Relaxed structures from a DFT study of (benzene)(1,3-cyclohexadiene)ruthenium adsorbed on bare α-MoO3(010)

They can include metastable forms and reference structures, such as a clean host or a free molecule. Learned potentials proposed many of the starting structures, and made any amorphous part.

A slab (C12H14Mo18O54Ru), relaxed in r2SCAN+rVV10 with the first 27 atoms held:
99
Lattice="11.0355 0 0 0 11.7096 0 0 0 27" pbc="T T F"
O 2.753 3.767 5
O 6.432 3.767 5
O 10.111 3.767 5
O 2.753 7.671 5
O 6.432 7.671 5
O 10.111 7.671 5
O 2.753 11.574 5
O 6.432 11.574 5
O 10.111 11.574 5
Mo 2.754 3.602 6.657
Mo 6.432 3.602 6.657
Mo 10.111 3.602 6.657
Mo 2.754 7.505 6.657
Mo 6.432 7.505 6.657
Mo 10.111 7.505 6.657
Mo 2.754 11.409 6.657
Mo 6.432 11.409 6.657
Mo 10.111 11.409 6.657
O 2.754 1.868 6.876
O 6.432 1.868 6.876
O 10.111 1.868 6.876
O 2.754 5.771 6.876
O 6.432 5.771 6.876
O 10.111 5.771 6.876
O 2.754 9.674 6.876
O 6.432 9.674 6.876
O 10.111 9.674 6.876
O 0.915 3.896 7.194
O 4.593 3.895 7.194
O 8.271 3.898 7.19
O 0.915 7.799 7.196
O 4.593 7.799 7.198
O 8.271 7.803 7.201
O 0.915 11.701 7.197
O 4.594 11.7 7.199
O 8.271 11.698 7.201
O 2.752 0.004 9.031
O 6.437 0.005 9.032
O 10.109 0.006 9.011
O 2.753 3.91 9.029
O 6.432 3.911 9.02
O 10.112 3.912 9.018
O 2.752 7.819 9.037
O 6.436 7.817 9.022
O 10.109 7.815 9.013
O 8.273 2.027 9.324
O 8.272 5.919 9.336
O 0.912 2.013 9.36
O 4.595 2.011 9.359
O 0.914 5.923 9.36
O 4.594 5.92 9.357
O 0.906 9.82 9.363
O 4.599 9.82 9.371
O 8.274 9.819 9.404
Mo 8.274 0.283 9.547
Mo 0.914 0.263 9.565
Mo 4.591 0.261 9.575
Mo 0.914 4.169 9.57
Mo 4.593 4.167 9.571
Mo 8.272 4.171 9.558
Mo 0.913 8.066 9.571
Mo 4.594 8.064 9.574
Mo 8.274 8.06 9.557
O 0.889 0.108 11.234
O 4.584 0.118 11.243
O 8.298 0.164 11.222
O 0.902 4.017 11.234
O 4.602 4.017 11.235
O 8.275 4.02 11.225
O 0.88 7.921 11.24
O 4.612 7.911 11.24
O 8.287 7.864 11.226
H 6.792 9.899 11.931
H 9.999 9.916 12.009
C 6.565 9.924 12.989
C 9.985 9.925 13.091
H 6.71 0.339 13.171
H 9.93 0.373 13.219
H 6.71 7.768 13.275
H 9.948 7.768 13.271
C 6.5 11.136 13.716
C 6.525 8.722 13.751
C 9.955 8.706 13.81
C 9.949 11.158 13.78
Ru 8.189 9.919 14.402
H 4.606 11.555 14.568
C 5.605 11.268 14.923
C 9.889 8.725 15.222
C 6.418 8.882 15.155
C 9.873 11.176 15.193
H 5.955 0.386 15.543
H 9.798 0.411 15.716
C 5.538 9.963 15.742
H 9.826 7.795 15.772
H 6.549 7.994 15.766
H 4.507 9.587 15.779
C 9.837 9.96 15.914
H 5.832 10.146 16.778
H 9.737 9.971 16.992

A slab (C12H14Mo18O54Ru), relaxed in r2SCAN+rVV10 with the first 27 atoms held:
99
Lattice="11.0355 0 0 0 11.7096 0 0 0 27" pbc="T T F"
O 2.753 3.767 5
O 6.432 3.767 5
O 10.111 3.767 5
O 2.753 7.671 5
O 6.432 7.671 5
O 10.111 7.671 5
O 2.753 11.574 5
O 6.432 11.574 5
O 10.111 11.574 5
Mo 2.754 3.602 6.657
Mo 6.432 3.602 6.657
Mo 10.111 3.602 6.657
Mo 2.754 7.505 6.657
Mo 6.432 7.505 6.657
Mo 10.111 7.505 6.657
Mo 2.754 11.409 6.657
Mo 6.432 11.409 6.657
Mo 10.111 11.409 6.657
O 2.754 1.868 6.876
O 6.432 1.868 6.876
O 10.111 1.868 6.876
O 2.754 5.771 6.876
O 6.432 5.771 6.876
O 10.111 5.771 6.876
O 2.754 9.674 6.876
O 6.432 9.674 6.876
O 10.111 9.674 6.876
O 0.913 3.899 7.198
O 4.593 3.895 7.191
O 8.273 3.895 7.197
O 0.913 7.797 7.203
O 4.593 7.798 7.193
O 8.273 7.798 7.201
O 0.914 11.701 7.196
O 4.593 11.702 7.193
O 8.272 11.702 7.199
O 2.754 0.006 9.017
O 6.433 0.005 9.023
O 10.11 0.007 9.024
O 2.755 3.912 9.015
O 6.431 3.913 9.022
O 10.11 3.914 9.031
O 2.752 7.813 9.02
O 6.432 7.814 9.023
O 10.115 7.813 9.034
O 0.916 2.017 9.327
O 4.593 2.014 9.364
O 8.272 2.016 9.363
O 0.914 5.919 9.392
O 4.591 5.923 9.357
O 8.274 5.92 9.36
O 0.91 9.825 9.36
O 4.591 9.819 9.353
O 8.277 9.816 9.361
Mo 0.917 0.272 9.553
Mo 4.593 0.262 9.569
Mo 8.269 0.265 9.563
Mo 0.918 4.162 9.564
Mo 4.592 4.17 9.57
Mo 8.268 4.166 9.569
Mo 0.921 8.073 9.564
Mo 4.593 8.068 9.57
Mo 8.269 8.063 9.562
O 0.923 0.135 11.223
O 4.588 0.102 11.234
O 8.269 0.101 11.231
O 0.94 3.967 11.227
O 4.586 4.024 11.235
O 8.249 4.017 11.236
O 0.942 7.939 11.239
O 4.591 7.926 11.238
O 8.258 7.916 11.234
H 10.129 9.806 11.902
H 10.31 6.138 12.075
H 10.005 4.671 12.966
H 1.397 6.191 12.965
C 10.156 9.911 12.977
C 10.316 5.716 13.082
H 1.277 10.005 13.072
H 8.015 9.72 13.195
H 8.293 6.513 13.461
C 0.359 10.024 13.642
C 0.689 5.803 13.697
C 8.953 9.861 13.716
C 9.277 6.427 13.909
H 1.049 4.803 13.968
Ru 10.305 8.272 14.524
C 0.712 6.675 14.928
C 8.984 9.953 15.127
C 0.395 10.12 15.054
C 9.37 6.504 15.319
H 1.694 6.948 15.303
H 1.348 10.176 15.565
H 8.064 9.892 15.694
C 10.227 10.077 15.798
C 10.682 6.644 15.865
H 8.495 6.601 15.953
H 10.823 6.842 16.921
H 10.261 10.114 16.879

A slab (C12H14Mo18O54Ru), relaxed in r2SCAN+rVV10 with the first 27 atoms held:
99
Lattice="11.0355 0 0 0 11.7096 0 0 0 27" pbc="T T F"
O 2.753 3.767 5
O 6.432 3.767 5
O 10.111 3.767 5
O 2.753 7.671 5
O 6.432 7.671 5
O 10.111 7.671 5
O 2.753 11.574 5
O 6.432 11.574 5
O 10.111 11.574 5
Mo 2.754 3.602 6.657
Mo 6.432 3.602 6.657
Mo 10.111 3.602 6.657
Mo 2.754 7.505 6.657
Mo 6.432 7.505 6.657
Mo 10.111 7.505 6.657
Mo 2.754 11.409 6.657
Mo 6.432 11.409 6.657
Mo 10.111 11.409 6.657
O 2.754 1.868 6.876
O 6.432 1.868 6.876
O 10.111 1.868 6.876
O 2.754 5.771 6.876
O 6.432 5.771 6.876
O 10.111 5.771 6.876
O 2.754 9.674 6.876
O 6.432 9.674 6.876
O 10.111 9.674 6.876
O 0.915 3.895 7.196
O 4.593 3.895 7.196
O 8.271 3.894 7.194
O 0.914 7.798 7.187
O 4.596 7.8 7.201
O 8.269 7.801 7.203
O 0.915 11.702 7.196
O 4.594 11.703 7.199
O 8.271 11.7 7.199
O 2.756 0.007 9.025
O 6.433 0.008 9.03
O 10.108 0.007 9.027
O 2.756 3.911 9.032
O 6.431 3.908 9.026
O 10.11 3.91 9.03
O 2.751 7.814 9.004
O 6.431 7.814 9.035
O 10.114 7.814 9.004
O 4.597 5.92 9.345
O 8.267 5.916 9.332
O 0.915 2.015 9.368
O 4.594 2.021 9.376
O 8.27 2.022 9.369
O 0.915 5.92 9.352
O 0.915 9.818 9.355
O 4.597 9.819 9.358
O 8.267 9.817 9.379
Mo 4.583 8.069 9.547
Mo 8.281 8.063 9.546
Mo 0.915 0.262 9.573
Mo 4.592 0.269 9.571
Mo 8.273 0.27 9.574
Mo 0.914 4.167 9.575
Mo 4.593 4.169 9.572
Mo 8.271 4.167 9.569
Mo 0.914 8.066 9.564
O 0.915 0.102 11.236
O 4.588 0.099 11.236
O 8.279 0.117 11.241
O 0.913 4.032 11.241
O 4.602 4.048 11.243
O 8.261 4.051 11.24
O 0.914 7.915 11.23
O 4.538 7.904 11.218
O 8.324 7.872 11.214
H 6.44 9.508 11.924
H 6.393 6.213 12.044
C 6.481 9.716 12.984
C 6.397 6.255 13.124
H 8.6 9.497 13.15
H 8.553 6.262 13.266
H 4.241 6.355 13.287
H 4.323 9.64 13.278
C 7.699 9.734 13.704
C 5.175 6.336 13.833
C 7.626 6.279 13.821
C 5.285 9.79 13.751
Ru 6.431 8.088 14.398
H 8.205 11.604 14.567
C 7.87 10.618 14.916
C 5.185 6.437 15.243
C 7.636 6.388 15.232
C 5.457 9.889 15.155
H 8.679 10.225 15.535
C 6.568 10.741 15.732
H 6.227 0.075 15.751
H 4.253 6.54 15.784
H 8.578 6.451 15.761
H 4.569 9.788 15.772
C 6.416 6.475 15.943
H 6.739 10.457 16.772
H 6.423 6.601 17.018

A slab (C12H14Mo18O54Ru), relaxed in r2SCAN+rVV10 with the first 27 atoms held:
99
Lattice="11.0355 0 0 0 11.7096 0 0 0 27" pbc="T T F"
O 2.753 3.767 5
O 6.432 3.767 5
O 10.111 3.767 5
O 2.753 7.671 5
O 6.432 7.671 5
O 10.111 7.671 5
O 2.753 11.574 5
O 6.432 11.574 5
O 10.111 11.574 5
Mo 2.754 3.602 6.657
Mo 6.432 3.602 6.657
Mo 10.111 3.602 6.657
Mo 2.754 7.505 6.657
Mo 6.432 7.505 6.657
Mo 10.111 7.505 6.657
Mo 2.754 11.409 6.657
Mo 6.432 11.409 6.657
Mo 10.111 11.409 6.657
O 2.754 1.868 6.876
O 6.432 1.868 6.876
O 10.111 1.868 6.876
O 2.754 5.771 6.876
O 6.432 5.771 6.876
O 10.111 5.771 6.876
O 2.754 9.674 6.876
O 6.432 9.674 6.876
O 10.111 9.674 6.876
O 0.913 3.875 7.208
O 4.59 3.89 7.191
O 8.275 3.876 7.197
O 0.915 7.782 7.206
O 4.588 7.797 7.184
O 8.274 7.811 7.185
O 0.908 11.682 7.205
O 4.597 11.694 7.184
O 8.275 11.708 7.265
O 6.444 3.892 8.986
O 10.081 3.882 9.04
O 6.424 7.821 8.976
O 10.099 7.804 9.01
O 6.444 11.697 9
O 10.089 11.701 9.028
O 2.771 3.886 9.065
O 2.769 7.795 9.063
O 2.768 11.704 9.052
O 8.247 5.926 9.215
O 0.904 1.947 9.397
O 4.622 1.981 9.36
O 0.913 5.843 9.409
O 4.619 5.892 9.388
O 0.912 9.765 9.389
O 4.608 9.811 9.367
O 8.249 9.787 9.387
Mo 8.263 0.181 9.509
O 8.249 1.953 9.51
Mo 8.264 4.191 9.519
Mo 8.267 8.004 9.513
Mo 4.587 0.216 9.582
Mo 0.913 3.761 9.606
Mo 4.595 4.124 9.577
Mo 0.91 7.653 9.593
Mo 4.594 8.038 9.578
Mo 0.916 11.568 9.585
O 4.64 3.95 11.246
O 8.259 4.178 11.208
O 8.275 7.758 11.185
O 0.893 0 11.27
O 4.638 0.086 11.258
H 9.848 1.959 11.275
O 0.873 3.88 11.281
O 0.849 7.833 11.264
O 4.643 7.907 11.25
O 8.336 11.63 11.255
H 7.407 2.027 11.999
H 9.969 9.227 11.951
C 9.58 2.023 12.32
C 8.2 2.072 12.731
H 7.6 9.235 12.659
C 9.704 9.675 12.899
H 0.502 1.64 13.006
Ru 9.022 0.112 13.187
C 10.532 1.895 13.32
C 8.336 9.675 13.318
H 0.654 10.397 13.271
C 10.675 10.343 13.641
C 7.953 1.953 14.093
H 6.926 1.778 14.399
H 10.724 3.579 14.515
C 7.945 10.334 14.485
C 10.344 2.559 14.651
H 6.903 10.366 14.772
C 10.281 11.032 14.829
C 8.876 2.576 15.104
H 8.527 3.606 15.242
C 8.936 11.027 15.247
H 10.986 2.105 15.407
H 11.015 11.588 15.395
H 8.763 2.096 16.078
H 8.647 11.581 16.13

A slab (C12H14Mo18O54Ru), relaxed in r2SCAN+rVV10 with the first 27 atoms held:
99
Lattice="11.0355 0 0 0 11.7096 0 0 0 27" pbc="T T F"
O 2.753 3.767 5
O 6.432 3.767 5
O 10.111 3.767 5
O 2.753 7.671 5
O 6.432 7.671 5
O 10.111 7.671 5
O 2.753 11.574 5
O 6.432 11.574 5
O 10.111 11.574 5
Mo 2.754 3.602 6.657
Mo 6.432 3.602 6.657
Mo 10.111 3.602 6.657
Mo 2.754 7.505 6.657
Mo 6.432 7.505 6.657
Mo 10.111 7.505 6.657
Mo 2.754 11.409 6.657
Mo 6.432 11.409 6.657
Mo 10.111 11.409 6.657
O 2.754 1.868 6.876
O 6.432 1.868 6.876
O 10.111 1.868 6.876
O 2.754 5.771 6.876
O 6.432 5.771 6.876
O 10.111 5.771 6.876
O 2.754 9.674 6.876
O 6.432 9.674 6.876
O 10.111 9.674 6.876
O 0.915 3.889 7.199
O 4.592 3.897 7.192
O 8.272 3.898 7.188
O 0.915 7.792 7.201
O 4.592 7.8 7.196
O 8.271 7.806 7.201
O 0.915 11.694 7.201
O 4.594 11.701 7.199
O 8.27 11.699 7.202
O 2.766 0.006 9.038
O 6.439 0.006 9.022
O 10.094 0.01 9.008
O 2.767 3.914 9.033
O 6.432 3.909 9.011
O 10.1 3.915 9.02
O 2.767 7.828 9.045
O 6.435 7.815 9.008
O 10.095 7.823 9.009
O 8.259 2.032 9.325
O 8.258 5.922 9.326
O 0.915 1.982 9.376
O 4.609 2.014 9.361
O 0.916 5.898 9.38
O 4.607 5.926 9.362
O 0.906 9.796 9.38
O 4.619 9.825 9.371
O 8.256 9.819 9.415
Mo 8.276 0.289 9.537
Mo 8.274 8.058 9.543
Mo 0.913 0.205 9.579
Mo 4.59 0.266 9.57
Mo 0.914 4.116 9.583
Mo 4.594 4.174 9.568
Mo 8.272 4.176 9.553
Mo 0.912 8.01 9.585
Mo 4.593 8.07 9.57
O 4.591 0.117 11.243
O 8.314 0.165 11.218
O 0.899 3.981 11.249
O 4.603 4.018 11.235
O 8.277 4.029 11.223
O 8.292 7.847 11.217
O 4.617 7.92 11.242
O 0.872 0.073 11.252
O 0.864 7.892 11.257
H 6.846 9.883 11.823
H 9.951 9.898 11.917
C 6.577 9.905 12.87
C 9.957 9.884 12.997
H 6.731 0.315 13.052
H 9.893 7.729 13.127
H 6.734 7.753 13.14
H 9.984 0.328 13.168
C 6.521 8.697 13.623
C 6.501 11.113 13.59
C 9.925 8.652 13.689
C 9.973 11.103 13.712
Ru 8.157 9.905 14.355
H 4.64 11.588 14.458
C 5.623 11.246 14.807
C 6.378 8.835 15.022
C 9.876 8.638 15.099
C 9.914 11.089 15.119
H 6.009 0.336 15.444
H 9.815 7.696 15.629
H 6.487 7.94 15.626
H 4.462 9.566 15.576
C 5.498 9.925 15.595
H 9.874 0.314 15.665
C 9.85 9.855 15.818
H 5.749 10.08 16.647
H 9.77 9.844 16.897

A slab (C12H14Mo18O54Ru, net moment 2 μB), relaxed in r2SCAN+rVV10 with the first 27 atoms held:
99
Lattice="11.0355 0 0 0 11.7096 0 0 0 27" pbc="T T F"
O 2.753 3.767 5
O 6.432 3.767 5
O 10.111 3.767 5
O 2.753 7.671 5
O 6.432 7.671 5
O 10.111 7.671 5
O 2.753 11.574 5
O 6.432 11.574 5
O 10.111 11.574 5
Mo 2.754 3.602 6.657
Mo 6.432 3.602 6.657
Mo 10.111 3.602 6.657
Mo 2.754 7.505 6.657
Mo 6.432 7.505 6.657
Mo 10.111 7.505 6.657
Mo 2.754 11.409 6.657
Mo 6.432 11.409 6.657
Mo 10.111 11.409 6.657
O 2.754 1.868 6.876
O 6.432 1.868 6.876
O 10.111 1.868 6.876
O 2.754 5.771 6.876
O 6.432 5.771 6.876
O 10.111 5.771 6.876
O 2.754 9.674 6.876
O 6.432 9.674 6.876
O 10.111 9.674 6.876
O 0.913 3.902 7.196
O 4.593 3.888 7.196
O 8.272 3.898 7.194
O 0.913 7.799 7.203
O 4.593 7.79 7.198
O 8.273 7.801 7.2
O 0.913 11.702 7.195
O 4.594 11.694 7.197
O 8.272 11.703 7.199
O 2.738 0.008 9.019
O 6.449 0.008 9.027
O 10.11 0.007 9.012
O 2.74 3.92 9.018
O 6.445 3.918 9.024
O 10.11 3.912 9.017
O 2.734 7.821 9.028
O 6.449 7.822 9.024
O 10.114 7.811 9.016
O 0.901 2.024 9.321
O 4.592 1.983 9.383
O 8.286 2.024 9.357
O 0.896 5.924 9.395
O 4.592 5.898 9.377
O 8.29 5.923 9.352
O 0.89 9.829 9.363
O 4.592 9.792 9.372
O 8.298 9.82 9.376
Mo 0.918 0.283 9.542
Mo 4.593 0.201 9.585
Mo 8.269 0.277 9.556
Mo 4.592 4.112 9.586
Mo 0.917 4.168 9.557
Mo 8.267 4.172 9.561
Mo 4.593 8.007 9.588
Mo 0.918 8.079 9.556
Mo 8.268 8.067 9.552
O 0.925 0.143 11.218
O 8.269 0.117 11.23
O 0.932 3.966 11.223
O 8.252 4.026 11.234
O 0.919 7.942 11.238
O 8.264 7.898 11.229
O 4.588 0.063 11.252
O 4.587 3.99 11.252
O 4.594 7.892 11.258
H 10.154 9.863 11.752
H 10.303 6.189 11.992
H 9.992 4.694 12.823
C 10.154 9.95 12.829
H 1.391 6.164 12.887
C 10.301 5.733 12.985
H 8.016 9.746 12.987
H 1.274 10.046 12.972
H 8.257 6.472 13.366
C 8.94 9.876 13.533
C 0.345 10.049 13.524
C 0.669 5.799 13.616
C 9.24 6.398 13.817
H 1.006 4.797 13.905
Ru 10.301 8.257 14.347
C 0.697 6.681 14.84
C 8.943 9.935 14.948
C 0.347 10.14 14.934
C 9.347 6.519 15.216
H 1.677 6.964 15.212
H 8.011 9.856 15.493
H 1.286 10.21 15.467
C 10.163 10.09 15.647
H 8.475 6.649 15.847
C 10.659 6.681 15.76
H 10.168 10.122 16.729
H 10.789 6.927 16.808
